Relaxed surfaces of NiPtGe2 (P21/m)

Miller indices refer to the conventional cell with roughly a = 5.5 Å, b = 3.6 Å, c = 6.1 Å, beta = 90.3°. A slab's termination, or an adsorbate's site, needn't be the most stable one. Unless it was free, the lattice is the bulk crystal's, which may come from another functional.

A (011) slab (12 Ge, 6 Ni and 6 Pt atoms), relaxed in RPBE:
24
Lattice="5.554 0 0 -0.005 7.1648 0 0 0 22.6759" pbc="T T F"
Ge 0.909 0.775 7.131
Ge 1.634 4.374 7.214
Pt 2.715 2.263 8.166
Ni 5.54 5.823 8.229
Pt 2.695 6.48 8.275
Ni 0.034 2.923 8.426
Ge 4.564 0.8 9.132
Ge 3.859 4.377 9.118
Ge 1.547 2.644 10.343
Ge 1.038 6.22 10.299
Pt 2.786 0.614 11.234
Ni 5.523 4.194 11.188
Pt 2.763 4.665 11.442
Ni 0.026 1.086 11.488
Ge 4.002 2.635 12.332
Ge 4.506 6.224 12.377
Ge 0.986 4.48 13.544
Ge 1.69 0.903 13.558
Ni 5.515 2.357 14.25
Pt 2.849 5.964 14.401
Ni 0.004 6.622 14.447
Pt 2.834 3.017 14.51
Ge 3.915 0.906 15.462
Ge 4.64 4.505 15.545

A (011) slab with H added as an adsorbate (12 Ge, 1 H, 6 Ni and 6 Pt atoms), relaxed in RPBE with the first 14 atoms held:
25
Lattice="5.554 0 0 -0.005 7.1648 0 0 0 22.6759" pbc="T T F"
Ge 0.909 0.775 5.881
Ge 1.634 4.374 5.964
Pt 2.715 2.263 6.916
Ni 5.54 5.823 6.979
Pt 2.695 6.48 7.025
Ni 0.034 2.923 7.176
Ge 4.564 0.8 7.882
Ge 3.859 4.377 7.868
Ge 1.038 6.22 9.049
Ge 1.547 2.644 9.093
Ni 5.523 4.194 9.938
Pt 2.786 0.614 9.984
Ni 0.026 1.086 10.238
Pt 2.763 4.665 10.192
Ge 4.01 2.641 11.072
Ge 4.514 6.217 11.116
Ge 1.638 0.893 12.296
Ge 0.949 4.473 12.286
Ni 5.485 2.366 13.051
Pt 2.823 5.958 13.114
Pt 2.807 3.002 13.227
Ni 5.535 6.593 13.217
Ge 3.894 0.882 14.194
Ge 4.604 4.501 14.278
H 3.51 0.904 15.707

A (011) slab with H added as an adsorbate (12 Ge, 1 H, 6 Ni and 6 Pt atoms), relaxed in RPBE with the first 14 atoms held:
25
Lattice="5.554 0 0 -0.005 7.1648 0 0 0 22.6759" pbc="T T F"
Ge 0.909 0.775 5.881
Ge 1.634 4.374 5.964
Pt 2.715 2.263 6.916
Ni 5.54 5.823 6.979
Pt 2.695 6.48 7.025
Ni 0.034 2.923 7.176
Ge 4.564 0.8 7.882
Ge 3.859 4.377 7.868
Ge 1.038 6.22 9.049
Ge 1.547 2.644 9.093
Ni 5.523 4.194 9.938
Pt 2.786 0.614 9.984
Ni 0.026 1.086 10.238
Pt 2.763 4.665 10.192
Ge 4.017 2.637 11.12
Ge 4.493 6.233 11.165
Ge 1.663 0.884 12.24
Ge 0.947 4.469 12.296
Ni 5.502 2.344 13.079
Pt 2.8 5.954 13.146
Pt 2.786 2.977 13.264
Ni 5.511 6.643 13.268
H 5.423 0.951 14.096
Ge 4.585 4.484 14.273
Ge 3.515 0.845 14.526
